Relaxed structures: Cu2SnSe2Te

In Cu2SnSe2Te, every Sn atom was replaced by Ti, Zr or Pb. Each began in the structure of Cu2SnSe2Te, and the atoms and the lattice relaxed within its symmetry.

Cu2SnSe2Te (Imm2), relaxed in r2SCAN+rVV10:
{"group": "Imm2", "cell": {"a": 4.142, "b": 12.243, "c": 5.81}, "sites": [["Cu", "4d", 0, 0.3211, 0.0109], ["Se", "4d", 0, 0.1803, 0.2983], ["Sn", "2a", 0, 0, 0.0737], ["Te", "2b", 0, 0.5, 0.2466]]}

Cu2TiSe2Te (Imm2), relaxed in PBEsol:
{"group": "Imm2", "cell": {"a": 4.006, "b": 11.769, "c": 5.768}, "sites": [["Cu", "4d", 0, 0.3236, 0.0069], ["Se", "4d", 0, 0.1739, 0.2872], ["Te", "2b", 0, 0.5, 0.2735], ["Ti", "2a", 0, 0, 0.0771]]}

Cu2TiSe2Te (Imm2), relaxed in r2SCAN+rVV10:
{"group": "Imm2", "cell": {"a": 4.04, "b": 11.798, "c": 5.802}, "sites": [["Cu", "4d", 0, 0.3219, 0.008], ["Se", "4d", 0, 0.1719, 0.288], ["Te", "2b", 0, 0.5, 0.2732], ["Ti", "2a", 0, 0, 0.0734]]}

Cu2ZrSe2Te (Imm2), unstable to distortion according to a learned potential, relaxed in PBEsol:
{"group": "Imm2", "cell": {"a": 4.051, "b": 12.332, "c": 5.651}, "sites": [["Cu", "4d", 0, 0.3348, 0.9916], ["Se", "4d", 0, 0.1889, 0.2873], ["Te", "2b", 0, 0.5, 0.2691], ["Zr", "2a", 0, 0, 0.1118]]}

Cu2ZrSe2Te (Imm2), unstable to distortion according to a learned potential, relaxed in r2SCAN+rVV10:
{"group": "Imm2", "cell": {"a": 4.115, "b": 12.156, "c": 5.844}, "sites": [["Cu", "4d", 0, 0.3237, 0.9978], ["Se", "4d", 0, 0.1814, 0.7046], ["Te", "2b", 0, 0.5, 0.7408], ["Zr", "2a", 0, 0, 0.9157]]}

Cu2PbSe2Te (Imm2), relaxed in r2SCAN+rVV10:
{"group": "Imm2", "cell": {"a": 4.122, "b": 12.633, "c": 5.88}, "sites": [["Cu", "4d", 0, 0.3184, 0.0159], ["Pb", "2a", 0, 0, 0.0733], ["Se", "4d", 0, 0.1898, 0.3083], ["Te", "2b", 0, 0.5, 0.2171]]}

Cu2TiSe2Te (Imm2), held on the lattice of Cu2SnSe2Te, relaxed in r2SCAN:
{"group": "Imm2", "cell": {"a": 4.164, "b": 12.311, "c": 5.842}, "sites": [["Cu", "4d", 0, 0.3227, 0.0093], ["Se", "4d", 0, 0.1693, 0.2835], ["Te", "2b", 0, 0.5, 0.2782], ["Ti", "2a", 0, 0, 0.075]]}

Cu2TiSe2Te (Imm2), held on the lattice of Cu2SnSe2Te, relaxed in PBEsol:
{"group": "Imm2", "cell": {"a": 4.123, "b": 12.225, "c": 5.794}, "sites": [["Cu", "4d", 0, 0.324, 0.0079], ["Se", "4d", 0, 0.1715, 0.2841], ["Te", "2b", 0, 0.5, 0.2769], ["Ti", "2a", 0, 0, 0.0779]]}

Cu2TiSe2Te (Imm2), held on the lattice of Cu2SnSe2Te, relaxed in r2SCAN+rVV10:
{"group": "Imm2", "cell": {"a": 4.143, "b": 12.244, "c": 5.809}, "sites": [["Cu", "4d", 0, 0.3228, 0.9911], ["Se", "4d", 0, 0.17, 0.7157], ["Te", "2b", 0, 0.5, 0.7232], ["Ti", "2a", 0, 0, 0.9245]]}
